Relaxed structures: Cmcm NbB(010) on P-6m2 WC(10-10)

4 cells of NbB(010) on 5 of WC(10-10), with [001] along [1-21-6]; the film is strained by +1.0% and −2.2% in the plane and +0.5% along its normal. The learned potential PET-MAD placed the film on the substrate, for up to three pairs of terminations. DFT then relaxed up to 6 Å on each side of the interface, with the rest of the substrate held and the rest of the film rigid, and the same atoms of each slab alone.

The interface (24 B, 25 C, 24 Nb and 25 W atoms), relaxed in r2SCAN+rVV10:
98
Lattice="-5.6658 2.9049 0 -2.8329 -5.8098 0 0 0 38.4" pbc="T T F"
W -5.668 -2.905 7.205
W -2.835 -2.905 7.205
W -5.668 0 7.205
W -2.835 0 7.205
W -0.002 0 7.205
C -4.253 -4.358 7.931
C -7.086 -1.453 7.931
C -4.253 -1.453 7.931
C -1.42 -1.453 7.931
C -4.253 1.452 7.931
W -2.834 -4.357 9.636
W -5.667 -1.452 9.636
W -2.834 -1.452 9.636
W -5.667 1.452 9.636
W -2.834 1.452 9.636
C -7.087 -2.905 10.492
C -4.254 -2.905 10.492
C -1.421 -2.905 10.492
C -4.254 0 10.492
C -1.421 0 10.492
W -5.666 -2.905 12.166
W -2.833 -2.905 12.166
W -5.666 0 12.166
W -2.833 0 12.166
W 0 0 12.166
C -4.249 -4.357 13.005
C -7.082 -1.452 13.005
C -4.249 -1.452 13.005
C -1.416 -1.452 13.005
C -4.249 1.452 13.005
W -5.663 -4.351 14.684
W -2.834 -4.363 14.684
W -5.667 -1.454 14.682
W -2.833 -1.452 14.684
W -5.664 1.454 14.683
C -7.082 -2.905 15.54
C -4.244 -2.891 15.519
C -1.434 -2.91 15.518
C -4.231 0.005 15.518
C -1.421 -0.013 15.52
W -5.666 0 17.144
W -2.834 -5.797 17.216
W -5.661 -2.917 17.217
W -2.846 -2.906 17.22
W -2.819 0.002 17.219
C -4.249 -4.358 17.838
C -1.445 -1.532 18.041
C -4.215 -1.369 18.043
C -6.998 -1.482 18.055
C -4.334 1.484 18.059
Nb -2.815 -1.455 19.845
Nb -5.637 0.005 19.795
Nb -4.224 -4.349 19.864
Nb -7.066 -2.906 19.86
B -2.11 -3.6 20.779
B -4.957 -2.182 20.786
B -0.666 -0.717 20.785
B -3.507 0.702 20.777
B -3.525 -2.883 21.692
B -6.352 -1.449 21.689
B -2.094 -0.016 21.687
B -4.934 1.454 21.691
Nb -2.803 -5.073 22.467
Nb -5.65 -3.636 22.468
Nb -1.391 -2.179 22.47
Nb -4.229 -0.72 22.47
Nb -3.519 -2.899 24.327
Nb -6.353 -1.448 24.328
Nb -2.1 0.001 24.327
Nb -4.933 1.455 24.328
B -2.81 -5.08 25.078
B -5.643 -3.628 25.078
B -1.393 -2.175 25.078
B -4.226 -0.723 25.078
B -4.226 -4.354 26.103
B -7.059 -2.901 26.103
B -2.81 -1.449 26.103
B -5.643 0.004 26.103
Nb -2.102 -3.627 26.864
Nb -4.934 -2.175 26.864
Nb -0.685 -0.722 26.864
Nb -3.518 0.73 26.864
Nb -4.225 -4.355 28.681
Nb -7.058 -2.903 28.681
Nb -2.809 -1.45 28.681
Nb -5.642 0.002 28.681
B -2.102 -3.628 29.447
B -4.935 -2.176 29.447
B -0.685 -0.724 29.447
B -3.518 0.729 29.447
B -3.519 -2.904 30.437
B -6.352 -1.451 30.437
B -2.102 0.001 30.437
B -4.935 1.454 30.437
Nb -2.811 -5.08 31.183
Nb -5.644 -3.628 31.183
Nb -1.394 -2.175 31.183
Nb -4.227 -0.723 31.183

The strained slab of Cmcm NbB(010) alone (24 B and 24 Nb atoms), relaxed in r2SCAN+rVV10:
48
Lattice="-5.6658 2.9049 0 -2.8329 -5.8098 0 0 0 25.6" pbc="T T F"
Nb -4.221 -4.353 7.151
Nb -7.054 -2.901 7.151
Nb -2.804 -1.448 7.151
Nb -5.637 0.004 7.151
B -2.096 -3.627 7.939
B -4.929 -2.174 7.939
B -0.68 -0.722 7.939
B -3.513 0.731 7.939
B -3.513 -2.901 8.879
B -6.346 -1.448 8.879
B -2.096 0.004 8.879
B -4.929 1.457 8.879
Nb -2.804 -5.079 9.672
Nb -5.637 -3.627 9.672
Nb -1.388 -2.175 9.672
Nb -4.221 -0.722 9.672
Nb -3.513 -2.901 11.54
Nb -6.346 -1.448 11.54
Nb -2.096 0.004 11.54
Nb -4.929 1.457 11.54
B -2.804 -5.08 12.289
B -5.637 -3.627 12.289
B -1.388 -2.175 12.289
B -4.221 -0.722 12.289
B -4.221 -4.353 13.313
B -7.054 -2.901 13.313
B -2.805 -1.448 13.313
B -5.638 0.004 13.313
Nb -2.096 -3.626 14.074
Nb -4.929 -2.174 14.074
Nb -0.68 -0.721 14.074
Nb -3.513 0.731 14.074
Nb -4.22 -4.354 15.891
Nb -7.053 -2.902 15.891
Nb -2.804 -1.449 15.891
Nb -5.636 0.003 15.891
B -2.097 -3.627 16.657
B -4.929 -2.175 16.657
B -0.68 -0.723 16.657
B -3.513 0.73 16.657
B -3.514 -2.903 17.647
B -6.346 -1.45 17.647
B -2.097 0.002 17.647
B -4.93 1.455 17.647
Nb -2.805 -5.079 18.393
Nb -5.638 -3.627 18.393
Nb -1.389 -2.175 18.393
Nb -4.222 -0.722 18.393
